Relaxed structures: LiBi3O4At2

In LiBi3O4At2, one O atom in 12 was replaced by N or Cl. All runs used one cell of 30 atoms, in which the atoms and the lattice relaxed.

LiBi3O4At2 (C2), relaxed in r2SCAN:
{"group": "C2", "cell": {"a": 5.639, "b": 13.769, "c": 5.628, "beta": 90.05}, "sites": [["At", "2a", 0, 0.2827, 0], ["At", "2b", 0, 0.7941, 0.5], ["Bi", "2a", 0, 0.624, 0], ["Bi", "2b", 0, 0.1216, 0.5], ["Bi", "2b", 0, 0.4612, 0.5], ["Li", "2a", 0, 0.001, 0], ["O", "4c", 0.2453, 0.5428, 0.7462], ["O", "4c", 0.2455, 0.5422, 0.2537]]}

LiBi3O4At2 (C2), relaxed in PBEsol:
{"group": "C2", "cell": {"a": 5.608, "b": 13.488, "c": 5.599, "beta": 90.05}, "sites": [["At", "2a", 0, 0.2839, 0], ["At", "2b", 0, 0.7926, 0.5], ["Bi", "2a", 0, 0.6261, 0], ["Bi", "2b", 0, 0.1236, 0.5], ["Bi", "2b", 0, 0.459, 0.5], ["Li", "2a", 0, 0.0009, 0], ["O", "4c", 0.2466, 0.5423, 0.7473], ["O", "4c", 0.2468, 0.5419, 0.2526]]}

LiBi3O4At2 (C2), relaxed in r2SCAN+D3(BJ)-ATM:
{"group": "C2", "cell": {"a": 5.62, "b": 13.586, "c": 5.613, "beta": 90.01}, "sites": [["At", "2a", 0, 0.2854, 0], ["At", "2b", 0, 0.7942, 0.5], ["Bi", "2a", 0, 0.6242, 0], ["Bi", "2b", 0, 0.1219, 0.5], ["Bi", "2b", 0, 0.4594, 0.5], ["Li", "2a", 0, 0, 0], ["O", "4c", 0.2456, 0.5424, 0.7465], ["O", "4c", 0.2458, 0.5424, 0.2534]]}

N substituting for O in LiBi3O4At2 (C2), 1 in 12, relaxed in r2SCAN:
30
Lattice="5.4669 5.4712 0.0184 5.6531 -2.9435 -7.1447 -5.6767 2.9237 -7.1564" pbc="T T T"
Li -0.02 -0.011 -14.25
O 1.4 1.375 -13.676
O 4.074 4.011 -13.603
At 5.429 5.435 -10.206
At 2.698 2.709 -10.066
Bi 2.806 -0.053 -7.672
Bi 2.664 5.534 -7.643
Li 5.554 2.691 -7.127
Li -0.069 2.794 -7.093
O 4.22 -1.572 -6.604
O 7.02 1.228 -6.584
O 1.291 1.355 -6.598
O -1.508 4.229 -6.572
O 4.099 4.163 -6.582
O 1.225 6.958 -6.562
N 4.116 1.254 -6.518
O -1.513 1.416 -6.463
O 1.315 4.218 -6.521
O 6.932 4.074 -6.393
Bi 5.504 -0.072 -5.459
Bi 2.792 2.647 -5.467
Bi -2.901 2.881 -5.451
Bi -0.007 0.009 -5.423
Bi 8.343 2.597 -5.423
Bi -0.12 5.57 -5.426
At 5.521 2.648 -3.09
At -0.098 2.781 -3.037
At 2.783 -0.072 -2.943
At 2.643 5.515 -2.94
Bi 2.745 2.74 -0.501

N substituting for O in LiBi3O4At2 (C2), 1 in 12, relaxed in r2SCAN+D3(BJ)-ATM:
30
Lattice="5.4479 5.4523 0.0168 5.6369 -2.935 -7.0309 -5.6593 2.9176 -7.0425" pbc="T T T"
Li -0.019 -0.009 -14.044
O 1.39 1.371 -13.465
O 4.06 4.006 -13.393
At 5.41 5.419 -10.008
At 2.692 2.702 -9.892
Bi 2.797 -0.051 -7.574
Bi 2.652 5.516 -7.551
Li 5.536 2.682 -7.031
Li -0.071 2.786 -7.002
O 4.212 -1.567 -6.508
O 6.997 1.227 -6.488
O 1.281 1.356 -6.503
O 4.087 4.146 -6.486
O -1.504 4.214 -6.479
O 1.216 6.94 -6.47
N 4.107 1.249 -6.42
O -1.504 1.413 -6.366
O 1.309 4.196 -6.422
O 6.907 4.058 -6.298
Bi 5.493 -0.074 -5.361
Bi 2.781 2.639 -5.373
Bi -2.894 2.873 -5.355
Bi -0.008 0.009 -5.325
Bi 8.315 2.587 -5.327
Bi -0.122 5.553 -5.334
At 5.508 2.643 -2.992
At -0.093 2.773 -2.955
At 2.774 -0.072 -2.876
At 2.632 5.498 -2.877
Bi 2.734 2.73 -0.523

Cl substituting for O in LiBi3O4At2 (C2), 1 in 12, relaxed in r2SCAN:
30
Lattice="5.764 5.7239 0.0789 5.7445 -2.9356 -6.8472 -5.9032 2.9082 -6.9705" pbc="T T T"
O 1.411 1.256 -13.199
O 4.27 4.172 -13.168
At 2.602 2.854 -9.774
At 5.549 5.684 -9.674
Bi 2.307 -0.026 -7.637
Bi 2.693 5.85 -7.308
Li 6.567 2.656 -6.988
Li -0.002 8.537 -6.877
Li -0.18 2.875 -6.84
Cl 4.479 1.72 -6.631
O -1.64 1.543 -6.37
O 4.434 -1.53 -6.279
O 7.359 1.079 -6.258
O 1.325 1.473 -6.33
O 7.005 4.359 -6.281
O -1.595 4.366 -6.192
O 1.192 4.352 -6.24
O 1.356 7.106 -6.125
O 3.875 4.595 -6.019
Bi 5.946 -0.266 -5.199
Bi -2.945 2.864 -5.196
Bi 8.997 2.853 -5.068
Bi 2.501 2.992 -5.132
Bi 5.601 5.643 -5.125
Bi -0.172 5.735 -5.109
At 5.701 2.932 -3.057
At 2.865 -0.016 -3
At -0.109 2.809 -3.023
At 2.698 5.728 -2.606
Bi 3.028 2.799 -0.471

Cl substituting for O in LiBi3O4At2 (C2), 1 in 12, relaxed in PBEsol:
30
Lattice="5.6992 5.6754 0.0517 5.7022 -2.9028 -6.6853 -5.785 2.8612 -6.7369" pbc="T T T"
O 1.379 1.299 -12.84
O 4.267 4.195 -12.815
At 2.677 2.808 -9.518
At 5.589 5.628 -9.46
Bi 2.574 -0.194 -7.331
Bi 2.729 5.768 -7.182
Li 6.456 2.658 -6.995
Li -0.159 2.881 -6.683
Li -0.029 8.469 -6.668
Cl 4.456 1.699 -6.515
O 4.2 -1.407 -6.109
O 1.427 1.347 -6.126
O -1.52 1.493 -6.147
O 7.046 4.183 -6.067
O -1.549 4.316 -6.052
O 1.229 4.283 -6.104
O 7.32 1.229 -6.046
O 1.384 7.06 -6.002
O 3.936 4.488 -5.916
Bi 5.845 -0.225 -4.977
Bi -2.902 2.837 -5.001
Bi 2.544 2.965 -4.955
Bi 5.6 5.644 -4.99
Bi -0.128 5.704 -4.952
Bi 8.665 2.774 -4.914
At -0.088 2.784 -2.893
At 5.662 2.823 -2.94
At 2.85 -0.005 -2.837
At 2.753 5.646 -2.647
Bi 2.953 2.809 -0.517

Cl substituting for O in LiBi3O4At2 (C2), 1 in 12, relaxed in r2SCAN+D3(BJ)-ATM:
30
Lattice="5.7243 5.6907 0.0684 5.7262 -2.9291 -6.7236 -5.8469 2.8862 -6.8066" pbc="T T T"
O 1.383 1.264 -12.937
O 4.266 4.174 -12.916
At 2.628 2.813 -9.566
At 5.574 5.629 -9.464
Bi 2.458 -0.126 -7.416
Bi 2.698 5.804 -7.213
Li 6.519 2.638 -6.95
Li -0.022 8.487 -6.751
Li -0.178 2.881 -6.745
Cl 4.478 1.717 -6.517
O 4.295 -1.467 -6.16
O 1.377 1.4 -6.189
O -1.582 1.518 -6.225
O 7.35 1.139 -6.094
O 7.036 4.247 -6.109
O -1.586 4.343 -6.088
O 1.194 4.309 -6.134
O 1.361 7.07 -6.03
O 3.89 4.539 -5.935
Bi 5.892 -0.261 -5.062
Bi -2.927 2.846 -5.075
Bi 8.831 2.801 -4.965
Bi 2.512 2.983 -5.014
Bi 5.591 5.633 -5.033
Bi -0.162 5.717 -5.001
At 2.858 -0.016 -2.871
At -0.1 2.787 -2.916
At 5.689 2.866 -2.926
At 2.716 5.676 -2.604
Bi 2.98 2.805 -0.502
